Relaxed surfaces of VCuCs2Te4 (Fddd)

Miller indices refer to the conventional cell with roughly a = 6.0 Å, b = 15.0 Å, c = 26.7 Å. A slab's termination, or an adsorbate's site, needn't be the most stable one. Unless it was free, the lattice is the bulk crystal's, which may come from another functional.

A (001) slab (4 Cs, 2 Cu, 8 Te and 2 V atoms), relaxed in r2SCAN+rVV10:
16
Lattice="5.9998 0 0 2.9999 7.5606 0 0 0 26.5775" pbc="T T F"
Cs 2.25 1.89 8.271
Te 5.305 4.241 8.515
Te 8.194 7.1 8.515
Cu 3.75 5.67 9.987
V 6.75 5.67 9.977
Te 2.192 4.233 11.453
Te 5.308 7.107 11.453
Cs 5.25 1.89 11.831
Cs 3.75 5.67 14.746
Te 3.692 0.453 15.125
Te 6.808 3.327 15.125
V 2.25 1.89 16.6
Cu 5.25 1.89 16.59
Te 0.806 0.461 18.063
Te 3.694 3.32 18.063
Cs 6.75 5.67 18.307

A (001) slab (8 Cs, 4 Cu, 16 Te and 4 V atoms), relaxed in r2SCAN+rVV10:
32
Lattice="5.9998 0 0 0 15.1606 0 0 0 27.6778" pbc="T T F"
Cs 0.059 2.38 8.972
Cs 2.941 9.96 8.972
Te 3.053 4.701 9.231
Te 5.934 7.562 9.173
Te 5.947 12.281 9.231
Te 3.066 15.142 9.173
Cu 1.501 6.168 10.682
V 4.495 6.162 10.661
Cu 1.499 13.749 10.682
V 4.504 13.742 10.661
Te 5.935 0.051 12.115
Te 3.065 7.632 12.115
Te 5.926 4.77 12.184
Te 3.074 12.35 12.184
Cs 2.93 2.259 12.503
Cs 0.07 9.84 12.503
Cs 3.07 5.36 15.175
Cs 5.93 12.94 15.175
Te 0.074 2.85 15.494
Te 2.926 10.43 15.494
Te 0.065 7.568 15.563
Te 2.935 15.148 15.563
V 1.505 1.458 17.017
Cu 4.499 1.451 16.996
V 1.495 9.038 17.017
Cu 4.501 9.031 16.996
Te 2.947 2.919 18.447
Te 0.053 10.499 18.447
Te 0.066 0.058 18.505
Te 2.934 7.638 18.505
Cs 5.94 5.24 18.705
Cs 3.059 12.82 18.705

A (012) slab (12 Cs, 6 Cu, 24 Te and 6 V atoms), relaxed in r2SCAN+rVV10:
48
Lattice="5.9998 0 0 2.9999 20.0333 0 0 0 32.876" pbc="T T F"
Te 0.632 0.393 8.347
Cs 3.463 16.661 9.144
Te 3.558 2.503 10.149
V 2.077 0.489 10.349
Cu 5.094 0.448 10.401
Te 6.491 18.449 10.485
Te 5.347 13.589 10.611
Cs 6.584 4.369 11.264
Cs 5.459 9.772 11.508
Te 0.657 0.632 12.452
V 3.911 13.627 12.663
Cu 6.896 13.624 12.669
Te 2.459 15.671 12.656
Te 3.705 6.421 12.832
Te 2.467 11.572 12.763
Cs 5.398 17.62 14.01
Cs 3.624 2.268 14.145
Te 5.347 13.662 14.727
Cu 2.132 6.503 14.89
V 5.127 6.496 14.923
Te 6.569 8.553 14.89
Te 6.584 4.455 15.123
Te 8.329 19.175 15.927
Cs 3.618 10.542 16.282
Cs 2.382 15.198 16.594
Te 3.67 6.565 16.949
Te 2.416 1.252 17.753
Te 5.431 17.187 17.986
Cu 3.868 19.237 17.986
V 6.872 19.244 17.953
Te 6.653 12.078 18.149
Cs 5.375 3.439 18.731
Cs 6.602 8.12 18.866
Te 8.295 19.319 20.044
Te 3.532 14.168 20.113
Te 3.541 10.069 20.22
V 2.089 12.113 20.213
Cu 5.103 12.116 20.207
Te 2.343 5.075 20.424
Cs 6.54 15.968 21.368
Cs 2.415 1.338 21.612
Te 6.652 12.151 22.265
Te 5.508 7.291 22.391
V 0.923 5.218 22.527
Cu 3.906 5.259 22.475
Te 5.442 3.204 22.727
Cs 2.537 9.079 23.732
Te 2.368 5.314 24.528

A (013) slab (12 Cs, 6 Cu, 24 Te and 6 V atoms), relaxed in r2SCAN+rVV10:
48
Lattice="5.9998 0 0 0 26.2135 0 0 0 27.9351" pbc="T T F"
Te 0.62 12.532 8.227
Te 5.38 25.638 8.227
Te 2.261 1.915 9.594
Te 3.739 15.022 9.594
Cs 0.767 9.103 9.935
Cs 5.232 22.21 9.935
Cu 2.177 13.059 10.197
V 5.196 13.063 10.179
V 0.803 26.17 10.179
Cu 3.822 26.166 10.197
Cs 5.29 3.95 10.559
Cs 0.709 17.057 10.559
Te 3.756 11.087 10.782
Te 2.244 24.194 10.782
Te 2.424 6.104 11.947
Te 3.576 19.211 11.947
Te 5.369 0.483 12.192
Te 0.631 13.59 12.192
Te 5.3 8.551 13.496
Te 0.699 21.658 13.496
Cs 2.337 2.295 13.587
Cs 3.663 15.401 13.587
Cu 0.868 6.553 13.968
V 3.873 6.553 13.968
V 2.127 19.66 13.968
Cu 5.132 19.66 13.968
Cs 2.337 10.812 14.348
Cs 3.663 23.919 14.348
Te 5.3 4.555 14.439
Te 0.699 17.662 14.439
Te 5.369 12.624 15.743
Te 0.631 25.73 15.743
Te 2.424 7.003 15.988
Te 3.576 20.11 15.988
Te 3.756 2.02 17.153
Te 2.244 15.126 17.153
Cs 5.29 9.157 17.376
Cs 0.709 22.264 17.376
Cu 2.177 0.048 17.738
Cu 3.822 13.155 17.738
V 5.196 0.044 17.756
V 0.803 13.151 17.756
Cs 0.767 4.004 18
Cs 5.232 17.111 18
Te 2.261 11.191 18.341
Te 3.739 24.298 18.341
Te 0.62 0.575 19.708
Te 5.38 13.682 19.708
